Relaxed surfaces of Ba2Y2Sc6In4O3 (I4mm)

Miller indices refer to the conventional cell with roughly a = 4.6 Å, c = 36.5 Å. A slab's termination, or an adsorbate's site, needn't be the most stable one. Unless it was free, the lattice is the bulk crystal's, which may come from another functional.

A (110) slab with Sc2O3 beyond the crystal's formula (Ba6In12O12Sc20Y6, net moment 3.5 μB), relaxed in r2SCAN:
56
Lattice="6.5419 0 0 -3.271 18.2608 0 0 0 25.6129" pbc="T T F"
Ba 3.271 11.738 7.526
Sc 0 1.977 7.867
Sc 3.271 16.088 8.041
In 3.271 2.019 8.092
O 0 3.915 8.11
In 0 16.021 8.194
O 3.271 14.084 8.417
O 3.271 18.161 8.354
Y 1.653 4.507 9.344
Y 4.889 4.507 9.344
Sc -1.587 18.221 9.62
Sc 1.587 18.221 9.62
Sc -1.606 13.943 9.715
Sc 1.606 13.943 9.715
Ba 0 10.616 10.946
In 0 6.709 11.002
Ba 3.271 7.883 11.017
In 3.271 11.715 11.066
In 0 2.172 11.229
Sc 3.271 2.2 11.193
O 3.271 4.327 11.165
O 3.271 -0.001 11.265
O 0 13.868 11.298
Sc 0 16.063 11.322
In 3.271 16.07 11.287
Sc 1.635 0.048 12.806
Sc 4.906 0.048 12.806
Y 1.635 4.675 12.806
Y 4.906 4.675 12.806
Sc -1.635 13.637 12.806
Sc 1.635 13.637 12.806
O 0 -0.001 14.348
O 3.271 13.868 14.315
In 0 16.07 14.326
Sc 3.271 16.063 14.29
Sc 0 2.2 14.419
In 3.271 2.172 14.384
O 0 4.327 14.448
In 0 11.715 14.546
In 3.271 6.709 14.611
Ba 0 7.883 14.596
Ba 3.271 10.616 14.667
Sc -1.665 13.943 15.898
Sc 1.665 13.943 15.898
Sc -1.684 18.221 15.993
Sc 1.684 18.221 15.993
Y 1.618 4.507 16.269
Y 4.924 4.507 16.269
O 0 14.084 17.196
O 0 18.161 17.258
In 3.271 16.021 17.419
In 0 2.019 17.521
O 3.271 3.915 17.503
Sc 0 16.088 17.572
Sc 3.271 1.977 17.746
Ba 0 11.738 18.087

A (110) slab with Ba2In4Sc2O3 beyond the crystal's formula (Ba8In16O12Sc20Y6, net moment 2.9 μB), relaxed in r2SCAN:
62
Lattice="6.5419 0 0 -3.271 18.2608 0 0 0 25.6129" pbc="T T F"
Ba 3.271 11.61 7.204
Ba 0 8.136 7.481
In 3.271 6.897 7.74
Sc 0 1.955 7.863
In 0 11.83 7.997
Sc 3.271 16.05 8.017
In 3.271 1.993 8.107
O 0 3.891 8.11
In 0 16.014 8.182
O 3.271 18.143 8.343
O 3.271 14.081 8.397
Y 1.67 4.518 9.303
Y 4.872 4.518 9.303
Sc -1.612 13.83 9.641
Sc 1.612 13.83 9.641
Sc -1.59 18.195 9.609
Sc 1.59 18.195 9.609
In 0 6.755 10.99
Ba 3.271 8.039 11.018
Ba 0 10.667 11.126
In 3.271 11.761 11.117
In 0 2.157 11.234
Sc 3.271 2.187 11.187
O 3.271 4.312 11.177
O 0 13.882 11.305
Sc 0 16.029 11.273
In 3.271 16.052 11.278
O 0 18.233 11.271
Sc 1.635 0.01 12.806
Sc 4.906 0.01 12.806
Y 1.635 4.675 12.806
Y 4.906 4.675 12.806
Sc -1.635 13.692 12.806
Sc 1.635 13.692 12.806
O 3.271 13.882 14.308
Sc 3.271 16.029 14.34
In 0 16.052 14.335
O 3.271 18.233 14.342
Sc 0 2.187 14.426
In 3.271 2.157 14.378
O 0 4.312 14.436
Ba 3.271 10.667 14.487
In 0 11.761 14.496
In 3.271 6.755 14.623
Ba 0 8.039 14.595
Sc -1.659 13.83 15.971
Sc 1.659 13.83 15.971
Sc -1.681 18.195 16.004
Sc 1.681 18.195 16.004
Y 1.601 4.518 16.31
Y 4.941 4.518 16.31
O 0 14.081 17.216
O 0 18.143 17.27
In 3.271 16.014 17.431
In 0 1.993 17.506
O 3.271 3.891 17.503
In 3.271 11.83 17.616
Sc 0 16.05 17.596
Sc 3.271 1.955 17.75
In 0 6.897 17.873
Ba 3.271 8.136 18.132
Ba 0 11.61 18.409

A (110) slab with Ba2In4Sc2Y2O3 beyond the crystal's formula (Ba8In16O12Sc20Y8, net moment 3.7 μB), relaxed in r2SCAN:
64
Lattice="6.5419 0 0 -3.271 18.2608 0 0 0 28.8838" pbc="T T F"
Y 1.71 4.191 8.029
Ba 3.231 11.752 8.769
Ba -0.154 8.108 9.132
In 3.052 6.653 9.204
Sc 0.015 1.902 9.52
O 0.171 3.989 9.545
In -0.038 11.816 9.627
Sc 3.252 16.059 9.65
In 3.241 1.986 9.692
In 0.004 16.029 9.816
O 3.259 14.088 10.026
O 3.273 18.131 9.993
Y 4.846 4.523 10.724
Y 1.589 4.581 11.262
Sc -1.616 13.849 11.278
Sc 1.6 13.831 11.283
Sc -1.593 18.175 11.271
Sc 1.578 18.205 11.25
Ba 3.307 8.06 12.53
In 0.033 6.824 12.648
In 3.286 11.772 12.742
In 0.021 2.175 12.841
Sc 3.304 2.205 12.823
O 3.322 4.346 12.796
Ba 0.02 10.676 12.787
O 3.277 0.002 12.897
O 0.008 13.894 12.938
Sc 0.019 16.045 12.913
In 3.278 16.063 12.917
Y 5.05 4.716 14.259
Sc 4.931 0.034 14.433
Sc -1.62 13.706 14.441
Sc 1.651 13.706 14.442
Sc 1.66 0.034 14.451
Y 1.779 4.716 14.625
O 3.279 13.894 15.946
O 0.006 0.002 15.987
In 3.291 2.175 16.043
Sc 3.29 16.045 15.97
In 0.007 16.063 15.967
Sc 0.033 2.205 16.061
O 0.051 4.346 16.088
Ba 3.291 10.676 16.097
In 0.015 11.772 16.142
In 3.304 6.824 16.236
Ba 0.036 8.06 16.354
Y 4.86 4.581 17.621
Sc -1.671 13.831 17.601
Sc 1.655 13.849 17.606
Sc -1.693 18.205 17.634
Sc 1.678 18.175 17.613
Y 1.575 4.523 18.16
O -0.012 14.088 18.858
O 0.002 18.131 18.891
In 3.275 16.029 19.068
In -0.03 1.986 19.192
Sc -0.019 16.059 19.234
O 3.442 3.989 19.339
In 3.232 11.816 19.257
Sc 3.286 1.902 19.364
In -0.219 6.653 19.68
Ba 3.117 8.108 19.752
Ba -0.04 11.752 20.115
Y 4.981 4.191 20.855

A (110) slab with Ba4In2Sc6O4 beyond the crystal's formula (Ba10In14O13Sc24Y6, net moment 1.5 μB), relaxed in r2SCAN:
67
Lattice="6.5419 0 0 -3.271 18.2608 0 0 0 28.8838" pbc="T T F"
Ba -0.016 7.424 7.52
Ba 3.275 11.625 7.54
Sc 3.284 16.086 8.086
In -0.006 16.118 8.251
O 3.273 14.079 8.471
O 3.266 18.012 8.559
Y 1.766 4.227 9.515
Sc 4.879 0.055 9.634
Sc 1.639 0.102 9.651
Sc -1.615 13.964 9.748
Sc 1.619 13.971 9.743
In 0.087 6.63 10.808
Ba 3.325 7.931 10.76
Ba 0.012 10.707 10.892
In 3.276 11.79 11.104
O 3.11 4.204 11.221
O 3.265 0.004 11.325
In -0.008 2.144 11.3
O 0 13.929 11.32
Sc 3.285 2.141 11.372
Sc -0.002 16.098 11.35
In 3.271 16.081 11.386
Y 4.907 4.671 12.608
Y 1.591 4.729 12.816
Sc 1.617 -0.002 12.894
Sc 4.939 0.014 12.881
Sc -1.636 13.686 12.867
Sc 1.634 13.686 12.865
O 0.007 0.005 14.442
Sc -0.034 2.243 14.442
In 3.251 2.21 14.442
O -0.097 4.43 14.442
In 3.281 6.782 14.442
Ba -0.021 7.909 14.442
Ba 3.262 10.56 14.442
In -0.004 11.71 14.442
O 3.268 13.87 14.442
In 0.004 16.043 14.442
Sc 3.266 16.029 14.442
Sc 1.617 -0.002 15.989
Sc 4.939 0.014 16.003
Sc -1.636 13.686 16.016
Sc 1.634 13.686 16.019
Y 1.591 4.729 16.068
Y 4.907 4.671 16.276
Sc 3.285 2.141 17.511
Sc -0.002 16.098 17.533
In 3.271 16.081 17.498
O 3.265 0.004 17.559
In -0.008 2.144 17.584
O 0 13.929 17.563
O 3.11 4.204 17.663
In 3.276 11.79 17.78
Ba 0.012 10.707 17.992
In 0.087 6.63 18.076
Ba 3.325 7.931 18.124
Sc -1.615 13.964 19.136
Sc 1.619 13.971 19.14
Sc 1.639 0.102 19.233
Sc 4.879 0.055 19.25
Y 1.766 4.227 19.369
O 3.266 18.012 20.325
O 3.273 14.079 20.412
In -0.006 16.118 20.633
Sc 3.284 16.086 20.798
Ba 3.275 11.625 21.344
Ba -0.016 7.424 21.364

A (110) slab with In4Sc8Y2O6 beyond the crystal's formula (Ba4In12O12Sc20Y6, net moment 4 μB), relaxed in r2SCAN:
54
Lattice="6.5419 0 0 -3.271 18.2608 0 0 0 25.6129" pbc="T T F"
Sc 0 2.028 7.864
Sc 3.271 16.123 8.024
In 3.271 2.065 8.106
O 0 3.961 8.119
In 0 16.068 8.211
O 3.271 18.222 8.362
O 3.271 14.233 8.523
Y 1.654 4.555 9.353
Y 4.888 4.555 9.353
Sc -1.626 13.849 9.623
Sc 1.626 13.849 9.623
Sc -1.591 18.258 9.623
Sc 1.591 18.258 9.623
Ba 3.271 7.97 10.93
Ba 0 10.655 10.899
In 0 6.752 11.018
In 0 2.207 11.237
Sc 3.271 2.239 11.196
O 3.271 4.36 11.175
In 3.271 11.771 11.15
O 3.271 0.026 11.277
O 0 13.934 11.298
Sc 0 16.064 11.268
In 3.271 16.105 11.297
Sc 1.635 0.053 12.806
Sc 4.906 0.053 12.806
Y 1.635 4.73 12.806
Y 4.906 4.73 12.806
Sc -1.635 13.678 12.806
Sc 1.635 13.678 12.806
O 0 0.026 14.336
O 3.271 13.934 14.315
In 0 16.105 14.316
Sc 3.271 16.064 14.345
Sc 0 2.239 14.416
In 3.271 2.207 14.376
O 0 4.36 14.438
In 0 11.771 14.463
In 3.271 6.752 14.595
Ba 0 7.97 14.683
Ba 3.271 10.655 14.713
Sc -1.645 13.849 15.989
Sc 1.645 13.849 15.989
Sc -1.68 18.258 15.99
Sc 1.68 18.258 15.99
Y 1.617 4.555 16.26
Y 4.925 4.555 16.26
O 0 14.233 17.09
O 0 18.222 17.251
In 3.271 16.068 17.402
In 0 2.065 17.507
O 3.271 3.961 17.494
Sc 0 16.123 17.589
Sc 3.271 2.028 17.749

A (110) slab with Ba6In2Sc2O3 beyond the crystal's formula (Ba12In14O12Sc20Y6, net moment 0.8 μB), relaxed in r2SCAN:
64
Lattice="6.5419 0 0 -3.271 18.2608 0 0 0 32.1548" pbc="T T F"
Ba 3.233 10.515 7.762
Ba 0.072 5.05 9.134
Ba -0.004 11.945 10.318
Ba 3.316 8.032 11.019
Sc 3.257 2.094 11.115
In 3.268 11.775 11.117
In 0.001 2.156 11.289
Sc -0.002 16.198 11.298
O 3.254 4.061 11.36
In 3.268 16.172 11.444
O 3.267 0.029 11.618
O -0.002 14.227 11.671
Y 1.627 4.577 12.688
Y 4.901 4.558 12.673
Sc 1.583 0.073 12.877
Sc 4.952 0.078 12.875
Sc -1.674 13.92 12.886
Sc 1.67 13.918 12.884
Ba 0.01 8.127 14.18
In 3.278 6.863 14.313
O -0.003 4.409 14.443
Ba 3.271 10.789 14.414
In -0.001 11.872 14.377
O -0.003 0.103 14.524
Sc 0 2.284 14.511
In 3.268 2.268 14.502
O 3.269 13.982 14.538
Sc 3.266 16.144 14.504
In -0.002 16.164 14.551
Sc 1.633 0.104 16.078
Sc 4.904 0.104 16.077
Y 1.637 4.811 16.081
Y 4.908 4.811 16.074
Sc -1.638 13.813 16.078
Sc 1.633 13.813 16.077
O 3.268 0.103 17.631
Sc 3.271 2.284 17.644
O -0.002 13.982 17.617
In 3.269 16.164 17.604
In -0.003 2.268 17.653
O 3.268 4.409 17.712
Ba 0 10.789 17.741
Sc -0.004 16.144 17.651
In 0.007 6.863 17.842
In 3.27 11.872 17.778
Ba 3.281 8.127 17.975
Sc 1.681 0.078 19.28
Sc 4.854 0.073 19.278
Sc -1.601 13.918 19.271
Sc 1.597 13.92 19.269
Y 1.63 4.558 19.481
Y 4.898 4.577 19.466
O -0.004 0.029 20.536
O 3.269 14.227 20.484
In -0.003 16.172 20.711
O -0.017 4.061 20.795
In 3.272 2.156 20.866
Sc 3.269 16.198 20.857
Sc -0.014 2.094 21.04
In -0.003 11.775 21.037
Ba 0.045 8.032 21.136
Ba 3.267 11.945 21.837
Ba 3.343 5.05 23.02
Ba -0.038 10.515 24.393

A (110) slab with Ba6In2Sc2O3 beyond the crystal's formula (Ba12In14O12Sc20Y6, net moment 3 μB), relaxed in r2SCAN:
64
Lattice="6.5419 0 0 -3.271 18.2608 0 0 0 32.1548" pbc="T T F"
Ba 3.271 10.967 7.712
Ba 0 4.534 9.008
Ba 0 11.916 10.379
Ba 3.271 8.043 10.916
Sc 3.271 2.091 10.994
In 3.271 11.793 11.134
Sc 0 16.207 11.286
In 0 2.108 11.356
O 3.271 4.048 11.352
In 3.271 16.184 11.445
O 3.271 0.04 11.604
O 0 14.237 11.672
Y 1.633 4.551 12.665
Y 4.909 4.551 12.665
Sc 1.602 0.082 12.883
Sc 4.94 0.082 12.883
Sc -1.672 13.933 12.888
Sc 1.672 13.933 12.888
Ba 0 8.139 14.196
In 3.271 6.861 14.26
O 0 4.412 14.442
Ba 3.271 10.794 14.409
In 0 11.879 14.378
O 0 0.103 14.531
Sc 0 2.288 14.513
In 3.271 2.275 14.511
O 3.271 13.99 14.542
In 0 16.169 14.55
Sc 3.271 16.151 14.506
Sc 1.635 0.112 16.077
Sc 4.906 0.112 16.077
Y 1.635 4.82 16.077
Y 4.906 4.82 16.077
Sc -1.635 13.819 16.077
Sc 1.635 13.819 16.077
O 3.271 0.103 17.624
In 0 2.275 17.644
Sc 3.271 2.288 17.642
O 0 13.99 17.613
Sc 0 16.151 17.649
In 3.271 16.169 17.605
O 3.271 4.412 17.713
Ba 0 10.794 17.746
In 3.271 11.879 17.776
In 0 6.861 17.895
Ba 3.271 8.139 17.959
Sc 1.669 0.082 19.272
Sc 4.873 0.082 19.272
Sc -1.599 13.933 19.267
Sc 1.599 13.933 19.267
Y 1.638 4.551 19.489
Y 4.904 4.551 19.489
O 3.271 14.237 20.483
O 0 0.04 20.551
In 0 16.184 20.71
In 3.271 2.108 20.799
O 0 4.048 20.803
Sc 3.271 16.207 20.868
In 0 11.793 21.02
Sc 0 2.091 21.161
Ba 0 8.043 21.239
Ba 3.271 11.916 21.776
Ba 3.271 4.534 23.147
Ba 0 10.967 24.443

A (110) slab with Ba4In4Sc2Y2O3 beyond the crystal's formula (Ba10In16O12Sc20Y8, net moment 4.7 μB), relaxed in r2SCAN:
66
Lattice="6.5419 0 0 -3.271 18.2608 0 0 0 32.1548" pbc="T T F"
Ba 1.574 4.109 8.534
Y 4.848 4.313 9.601
Ba -0.051 11.889 10.401
In -0.069 6.616 10.66
Ba 3.221 8.15 10.742
Sc 3.222 2.037 11.201
O 3.288 4.14 11.155
In -0.065 2.115 11.258
In 3.22 11.9 11.282
Sc -0.054 16.187 11.299
In 3.217 16.162 11.454
O 3.219 0.003 11.657
O -0.052 14.213 11.664
Y 1.541 4.674 12.511
Y 4.814 4.703 12.827
Sc 4.902 0.049 12.917
Sc 1.522 0.056 12.9
Sc -1.716 13.955 12.919
Sc 1.615 13.958 12.918
Ba -0.04 8.124 14.084
In 3.226 6.906 14.308
Sc -0.03 2.34 14.436
O -0.023 4.497 14.406
Ba 3.224 10.747 14.443
In -0.048 11.88 14.371
O 6.492 0.136 14.529
In 3.226 2.321 14.488
O 3.222 14.016 14.572
In -0.05 16.188 14.556
Sc 3.225 16.171 14.552
Y 1.646 4.847 15.985
Sc 1.597 0.174 16.071
Sc 4.868 0.174 16.084
Sc -1.684 13.82 16.078
Sc 1.587 13.82 16.077
Y 4.917 4.847 16.17
O 3.221 0.136 17.626
O -0.049 14.016 17.582
Sc -0.046 16.171 17.602
In 3.221 16.188 17.599
In -0.045 2.321 17.667
Sc 3.241 2.34 17.719
O 3.248 4.497 17.749
Ba -0.047 10.747 17.712
In -0.045 6.906 17.847
In 3.223 11.88 17.784
Ba 3.231 8.124 18.071
Sc 1.631 0.049 19.237
Sc -1.656 13.958 19.237
Sc 1.554 13.955 19.236
Sc 4.793 0.056 19.255
Y 1.543 4.703 19.328
Y 4.812 4.674 19.644
O 6.49 0.003 20.498
O 3.219 14.213 20.491
In -0.054 16.162 20.701
In 3.206 2.115 20.897
In -0.051 11.9 20.872
Sc 3.217 16.187 20.855
Sc -0.049 2.037 20.954
O 0.017 4.14 21
Ba -0.049 8.15 21.413
In 3.202 6.616 21.495
Ba 3.22 11.889 21.754
Y 1.577 4.313 22.554
Ba 4.845 4.109 23.62

A (110) slab with Ba4In4Sc2Y2O4 beyond the crystal's formula (Ba10In16O13Sc20Y8, net moment 5.1 μB), relaxed in r2SCAN:
67
Lattice="6.5419 0 0 -3.271 18.2608 0 0 0 28.8838" pbc="T T F"
Ba 0 6.658 6.87
Ba 3.271 10.367 7.636
Sc 0 2.091 7.836
In 3.271 6.856 7.886
O 0 4.132 7.969
In 3.271 1.962 8.105
O 0 0.221 8.5
Y 1.67 4.47 9.369
Y 4.872 4.47 9.369
Sc -1.646 18.212 9.627
Sc 1.646 18.212 9.627
Ba 0 11.633 10.424
In 0 6.738 10.891
O 3.271 4.292 11.147
Ba 3.271 8.112 11.105
In 3.271 11.818 11.113
Sc 3.271 2.17 11.227
In 0 2.197 11.284
Sc 0 16.03 11.288
In 3.271 16.096 11.326
O 0 18.243 11.304
O 0 14.047 11.675
Y 1.634 4.708 12.762
Y 4.908 4.708 12.762
Sc 1.619 0.019 12.854
Sc 4.923 0.019 12.854
Sc -1.672 13.806 12.863
Sc 1.672 13.806 12.863
O 0 0.086 14.442
In 3.271 2.242 14.442
Sc 0 2.271 14.442
O 0 4.429 14.442
In 3.271 6.831 14.442
Ba 0 8.149 14.442
Ba 3.271 10.783 14.442
In 0 11.793 14.442
O 3.271 13.922 14.442
Sc 3.271 16.107 14.442
In 0 16.152 14.442
Sc 1.619 0.019 16.03
Sc 4.923 0.019 16.03
Sc -1.672 13.806 16.021
Sc 1.672 13.806 16.021
Y 1.634 4.708 16.122
Y 4.908 4.708 16.122
O 0 14.047 17.209
In 0 2.197 17.6
Sc 0 16.03 17.596
In 3.271 16.096 17.558
O 0 18.243 17.58
Sc 3.271 2.17 17.657
O 3.271 4.292 17.737
Ba 3.271 8.112 17.778
In 3.271 11.818 17.771
In 0 6.738 17.992
Ba 0 11.633 18.46
Sc -1.646 18.212 19.256
Sc 1.646 18.212 19.256
Y 1.67 4.47 19.515
Y 4.872 4.47 19.515
O 0 0.221 20.384
In 3.271 1.962 20.779
O 0 4.132 20.915
Sc 0 2.091 21.048
In 3.271 6.856 20.998
Ba 3.271 10.367 21.247
Ba 0 6.658 22.013

A (110) slab with Ba6In4Sc2Y2O3 beyond the crystal's formula (Ba12In16O12Sc20Y8, net moment 2.3 μB), relaxed in r2SCAN:
68
Lattice="6.5419 0 0 -3.271 18.2608 0 0 0 32.1548" pbc="T T F"
Ba 0.042 7.592 7.583
Ba 3.239 11.581 7.728
Y 4.922 4.248 9.593
Ba -0.021 11.279 10.726
In -0.136 6.653 10.803
Ba 3.189 8.067 10.813
In 3.253 12.033 11.081
Sc 3.303 1.91 11.166
O 3.442 4.004 11.182
In -0.051 2.002 11.306
Sc -0.014 16.044 11.256
In 3.272 16.04 11.437
O 0.001 18.126 11.621
O -0.008 14.106 11.71
Y 1.575 4.52 12.355
Y 4.86 4.59 12.88
Sc -1.656 13.827 12.896
Sc 1.646 13.841 12.894
Sc -1.696 18.199 12.87
Sc 1.676 18.161 12.901
In 3.272 6.78 14.298
Ba 0.008 7.963 14.26
Ba 3.276 10.698 14.348
Sc 0.024 2.204 14.436
O 0.035 4.35 14.418
In 0.005 11.756 14.41
O 0.004 0.003 14.531
In 3.287 2.17 14.475
Sc 3.287 16.04 14.544
O 3.273 13.893 14.558
In 0.003 16.066 14.559
Y 1.749 4.685 15.908
Sc 1.657 0.037 16.066
Sc 4.928 0.037 16.089
Sc -1.629 13.687 16.079
Sc 1.642 13.687 16.076
Y 5.02 4.685 16.247
O 3.275 0.003 17.624
O 0.002 13.893 17.596
Sc 0.017 16.04 17.611
In 3.274 16.066 17.596
In 0.016 2.17 17.68
Sc 3.295 2.204 17.719
O 3.305 4.35 17.737
In 3.275 11.756 17.744
Ba 0.005 10.698 17.806
In 0.001 6.78 17.857
Ba 3.279 7.963 17.895
Y 1.589 4.59 19.275
Sc -1.625 13.841 19.261
Sc 1.615 13.827 19.259
Sc -1.595 18.161 19.254
Sc 1.575 18.199 19.285
Y 4.846 4.52 19.8
O 3.263 14.106 20.445
O 3.272 18.126 20.534
In 0.001 16.04 20.717
In 3.22 2.002 20.849
Sc 3.257 16.044 20.899
Sc 0.032 1.91 20.989
O 0.171 4.004 20.973
In -0.018 12.033 21.073
Ba -0.082 8.067 21.342
In 3.135 6.653 21.352
Ba 3.25 11.279 21.429
Y 1.651 4.248 22.562
Ba -0.032 11.581 24.427
Ba 3.313 7.592 24.572

A (110) slab with Ba6In4Sc2O3 beyond the crystal's formula (Ba12In16O12Sc20Y6, net moment 0.9 μB), relaxed in r2SCAN:
66
Lattice="6.5419 0 0 -3.271 18.2608 0 0 0 32.1548" pbc="T T F"
Ba 3.296 11.468 7.681
Ba -0.048 7.68 7.755
Ba -0.007 11.201 10.739
Ba 3.267 8.179 10.857
In -0.01 6.912 11.033
In 3.266 12.133 11.023
Sc 3.269 1.936 11.147
Sc 0 16.031 11.251
In 0.002 1.971 11.359
O 3.269 3.874 11.383
In 3.269 16.001 11.431
O 0 18.121 11.606
O -0.002 14.105 11.727
Y 4.946 4.523 12.548
Y 1.599 4.531 12.551
Sc -1.649 13.826 12.901
Sc 1.644 13.826 12.904
Sc -1.681 18.164 12.871
Sc 1.682 18.166 12.871
In 3.284 6.707 14.273
Ba 3.271 10.721 14.31
Sc 0.004 2.179 14.427
O 0.008 4.309 14.424
Ba 0.012 7.954 14.392
In -0.001 11.741 14.424
In 3.276 2.14 14.501
O 3.273 18.223 14.539
O 3.27 13.876 14.559
In 0.001 16.048 14.557
Sc 3.271 16.018 14.55
Sc 1.638 0.006 16.077
Sc 4.909 0.006 16.077
Y 1.646 4.63 16.077
Y 4.917 4.63 16.078
Sc -1.635 13.672 16.076
Sc 1.636 13.672 16.078
O -0.001 13.876 17.596
Sc 0 16.018 17.605
In 3.272 16.048 17.598
O 0.002 18.223 17.616
In 0.005 2.14 17.654
Sc 3.275 2.179 17.727
O 3.279 4.309 17.731
In 3.27 11.741 17.731
Ba 3.283 7.954 17.763
Ba 0 10.721 17.845
In 0.013 6.707 17.882
Sc -1.627 13.826 19.251
Sc 1.622 13.826 19.254
Sc -1.589 18.166 19.284
Sc 1.59 18.164 19.284
Y 1.675 4.523 19.607
Y 4.87 4.531 19.604
O 3.269 14.105 20.428
O 3.271 18.121 20.549
In -0.002 16.001 20.724
In 3.273 1.971 20.795
O -0.002 3.874 20.771
Sc 3.271 16.031 20.904
Sc -0.002 1.936 21.008
In 3.261 6.912 21.121
In -0.005 12.133 21.132
Ba -0.004 8.179 21.298
Ba 3.264 11.201 21.416
Ba 3.223 7.68 24.4
Ba 0.025 11.468 24.473

A (110) slab with Ba2In2Sc2Y4O3 beyond the crystal's formula (Ba8In14O12Sc20Y10, net moment 3.7 μB), relaxed in r2SCAN:
64
Lattice="6.5419 0 0 -3.271 18.2608 0 0 0 28.8838" pbc="T T F"
Y 1.612 4.127 7.731
Y 4.93 4.127 7.731
Ba 0 7.602 8.983
In 3.271 6.411 9.052
Ba 3.271 11.609 9.195
O 0 4.152 9.435
Sc 0 1.958 9.578
In 3.271 2.054 9.589
Sc 3.271 16.107 9.668
In 0 16.072 9.83
O 3.271 18.184 10.014
O 3.271 14.102 10.053
Y 1.629 4.569 11.072
Y 4.913 4.569 11.072
Sc -1.616 13.982 11.341
Sc 1.616 13.982 11.341
Sc -1.575 18.242 11.264
Sc 1.575 18.242 11.264
Ba 3.271 7.98 12.533
In 0 6.792 12.643
Ba 0 10.682 12.618
In 3.271 11.793 12.736
In 0 2.238 12.836
Sc 3.271 2.247 12.829
O 3.271 4.402 12.787
O 3.271 0.069 12.887
O 0 13.939 12.929
In 3.271 16.126 12.923
Sc 0 16.124 12.958
Sc 1.635 0.108 14.442
Sc 4.906 0.108 14.442
Y 1.635 4.747 14.442
Y 4.906 4.747 14.442
Sc -1.635 13.706 14.442
Sc 1.635 13.706 14.442
Sc 3.271 16.124 15.926
O 0 0.069 15.997
In 3.271 2.238 16.048
O 3.271 13.939 15.955
In 0 16.126 15.961
Sc 0 2.247 16.055
O 0 4.402 16.097
In 0 11.793 16.148
In 3.271 6.792 16.241
Ba 3.271 10.682 16.266
Ba 0 7.98 16.35
Sc -1.655 13.982 17.542
Sc 1.655 13.982 17.542
Sc -1.696 18.242 17.62
Sc 1.696 18.242 17.62
Y 1.642 4.569 17.812
Y 4.9 4.569 17.812
O 0 14.102 18.831
O 0 18.184 18.87
In 3.271 16.072 19.054
Sc 0 16.107 19.216
Sc 3.271 1.958 19.306
In 0 2.054 19.294
O 3.271 4.152 19.449
Ba 0 11.609 19.689
In 0 6.411 19.832
Ba 3.271 7.602 19.901
Y 1.659 4.127 21.153
Y 4.883 4.127 21.153

A (110) slab with Ba6In6Sc12O7 beyond the crystal's formula (Ba10In14O13Sc24Y4, net moment 3.9 μB), relaxed in r2SCAN:
65
Lattice="6.5419 0 0 -3.271 18.2608 0 0 0 28.8838" pbc="T T F"
Ba 3.271 11.56 7.583
Ba 0 7.232 7.785
Sc 3.271 16.025 8.022
In 0 16.071 8.223
O 3.271 14.036 8.461
O 3.271 17.937 8.535
Sc -1.64 18.225 9.65
Sc 1.64 18.225 9.65
Sc -1.622 13.968 9.747
Sc 1.622 13.968 9.747
Ba 3.271 7.958 10.834
Ba 0 10.718 10.873
In 0 6.954 11.105
In 3.271 11.801 11.114
Sc 3.271 2.211 11.195
In 0 2.117 11.282
O 0 13.936 11.325
O 0 18.255 11.309
Sc 0 16.088 11.386
In 3.271 16.067 11.395
O 3.271 4.166 11.46
Y 1.594 4.679 12.674
Y 4.948 4.679 12.674
Sc 1.621 0.051 12.873
Sc 4.92 0.051 12.873
Sc -1.637 13.687 12.869
Sc 1.637 13.687 12.869
Sc 0 2.233 14.442
In 3.271 2.177 14.442
O 0 4.367 14.442
In 3.271 6.786 14.442
Ba 0 8.004 14.442
Ba 3.271 10.554 14.442
In 0 11.739 14.442
O 3.271 13.879 14.442
In 0 16.049 14.442
Sc 3.271 16.03 14.442
O 3.271 18.231 14.442
Sc 1.621 0.051 16.011
Sc 4.92 0.051 16.011
Sc -1.637 13.687 16.015
Sc 1.637 13.687 16.015
Y 1.594 4.679 16.21
Y 4.948 4.679 16.21
O 3.271 4.166 17.424
Sc 0 16.088 17.498
In 3.271 16.067 17.488
In 0 2.117 17.602
O 0 13.936 17.559
O 0 18.255 17.574
Sc 3.271 2.211 17.689
In 0 6.954 17.779
In 3.271 11.801 17.77
Ba 0 10.718 18.011
Ba 3.271 7.958 18.05
Sc -1.622 13.968 19.137
Sc 1.622 13.968 19.137
Sc -1.64 18.225 19.234
Sc 1.64 18.225 19.234
O 3.271 17.937 20.348
O 3.271 14.036 20.423
In 0 16.071 20.661
Sc 3.271 16.025 20.862
Ba 0 7.232 21.099
Ba 3.271 11.56 21.301

A (110) slab with Ba6In8Sc12O7 beyond the crystal's formula (Ba10In16O13Sc24Y4, net moment 1.9 μB), relaxed in r2SCAN:
67
Lattice="6.5419 0 0 -3.271 18.2608 0 0 0 28.8838" pbc="T T F"
Ba 3.271 11.798 7.093
Ba 0 8.178 7.621
In 0 11.752 7.992
Sc 3.271 16.01 8.058
In 0 16.054 8.228
O 3.271 14.028 8.447
O 3.271 17.932 8.545
Sc -1.603 13.805 9.68
Sc 1.603 13.805 9.68
Sc -1.641 18.211 9.658
Sc 1.641 18.211 9.658
Ba 3.271 8.012 10.721
In 0 6.899 10.973
Ba 0 10.683 11.146
In 3.271 11.748 11.149
Sc 3.271 2.179 11.213
In 0 2.094 11.297
O 0 13.894 11.319
Sc 0 16.026 11.314
O 0 18.213 11.321
In 3.271 16.024 11.38
O 3.271 4.134 11.471
Y 1.595 4.661 12.674
Y 4.947 4.661 12.674
Sc 1.624 0.003 12.871
Sc 4.918 0.003 12.871
Sc -1.64 13.69 12.854
Sc 1.64 13.69 12.854
In 3.271 2.142 14.442
Sc 0 2.209 14.442
O 0 4.358 14.442
In 3.271 6.763 14.442
Ba 0 7.912 14.442
Ba 3.271 10.539 14.442
In 0 11.752 14.442
O 3.271 13.864 14.442
In 0 16.017 14.442
Sc 3.271 16.002 14.442
O 3.271 18.206 14.442
Sc 1.624 0.003 16.013
Sc 4.918 0.003 16.013
Sc -1.64 13.69 16.029
Sc 1.64 13.69 16.029
Y 1.595 4.661 16.21
Y 4.947 4.661 16.21
O 3.271 4.134 17.412
In 3.271 16.024 17.504
In 0 2.094 17.587
O 0 13.894 17.565
Sc 0 16.026 17.57
O 0 18.213 17.563
Sc 3.271 2.179 17.671
Ba 0 10.683 17.738
In 3.271 11.748 17.735
In 0 6.899 17.911
Ba 3.271 8.012 18.162
Sc -1.603 13.805 19.204
Sc 1.603 13.805 19.204
Sc -1.641 18.211 19.225
Sc 1.641 18.211 19.225
O 3.271 17.932 20.339
O 3.271 14.028 20.437
In 0 16.054 20.656
Sc 3.271 16.01 20.826
In 0 11.752 20.892
Ba 0 8.178 21.263
Ba 3.271 11.798 21.791
